Relaxed structures: Fm-3m CaF2(110) on Fd-3m Ge(110)

1 cell of CaF2(110) on 1 of Ge(110), with [1-10] along [1-10]; the film is strained by +4.3% and +4.3% in the plane and −3.7% along its normal. The learned potential PET-MAD placed the film on the substrate, for up to three pairs of terminations. DFT then relaxed up to 6 Å on each side of the interface, with the rest of the substrate held and the rest of the film rigid, and the same atoms of each slab alone.

The interface (10 Ca, 20 F, 22 Ge and 2 H atoms), relaxed in r2SCAN+rVV10:
54
Lattice="4.0008 0 0 0 5.658 0 0 0 53.76" pbc="T T F"
H 0.011 1.942 6.704
H 2.002 5.136 6.7
Ge 0.004 2.852 7.946
Ge 2.004 4.229 7.946
Ge 2.004 0.001 9.917
Ge 0.004 1.418 9.917
Ge 0.002 2.829 11.919
Ge 2.003 4.246 11.919
Ge 2 0 13.92
Ge 0 1.415 13.92
Ge 0 2.829 15.92
Ge 2 4.244 15.92
Ge 2 0 17.921
Ge 0 1.415 17.921
Ge 0 2.829 19.921
Ge 2 4.244 19.921
Ge 2 0 21.922
Ge 0 1.415 21.922
Ge 3.998 2.826 23.919
Ge 1.998 4.242 23.937
Ge 1.996 0.024 25.948
Ge 3.997 1.438 25.93
Ge 1.997 3.963 27.715
Ge 3.997 2.614 28.089
F 2 4.79 29.579
Ca 0 0.52 30.237
F 2.001 1.479 30.596
F 0 4.663 31.912
Ca 2.001 3.187 32.023
F 0 1.954 32.153
F 2.001 4.649 33.837
Ca 0.001 0.411 33.877
F 2.001 1.767 33.904
F 0.001 1.844 35.719
Ca 2.001 3.232 35.719
F 0.001 4.62 35.719
Ca 0 0.403 37.566
F 2.001 1.791 37.567
F 2.001 4.673 37.566
F 0.001 1.844 39.413
Ca 2.001 3.232 39.414
F 0.001 4.62 39.414
Ca 0 0.403 41.261
F 2.001 1.791 41.261
F 2.001 4.673 41.261
F 0.004 1.841 43.118
Ca 2.001 3.232 43.075
F 0.003 4.623 43.118
F 2 1.784 44.933
F 2.001 4.681 44.932
Ca 4 0.403 45.054
Ca 2.003 3.232 46.634
F 0.004 1.937 46.818
F 0.004 4.528 46.811

The strained slab of Fm-3m CaF2(110) alone (10 Ca and 20 F atoms), relaxed in r2SCAN+rVV10:
30
Lattice="4.0008 0 0 0 5.658 0 0 0 30.24" pbc="T T F"
F 2.009 1.639 6.814
F 2.009 4.705 6.813
Ca 0.008 0.343 6.975
Ca 2.009 3.172 8.563
F 0.009 1.791 8.676
F 0.009 4.553 8.676
Ca 0.008 0.343 10.532
F 2.009 1.733 10.493
F 2.009 4.61 10.493
F 0.008 1.784 12.349
Ca 2.008 3.171 12.349
F 0.008 4.56 12.349
Ca 0.007 0.342 14.196
F 2.008 1.731 14.197
F 2.009 4.612 14.196
F 0.008 1.784 16.043
Ca 2.008 3.171 16.044
F 0.008 4.56 16.044
Ca 0.007 0.342 17.891
F 2.008 1.731 17.891
F 2.009 4.612 17.891
F 0.011 1.78 19.749
Ca 2.008 3.172 19.706
F 0.01 4.563 19.748
F 2.007 1.724 21.563
F 2.008 4.621 21.562
Ca 0.006 0.343 21.684
Ca 2.01 3.172 23.264
F 0.011 1.877 23.448
F 0.011 4.468 23.441
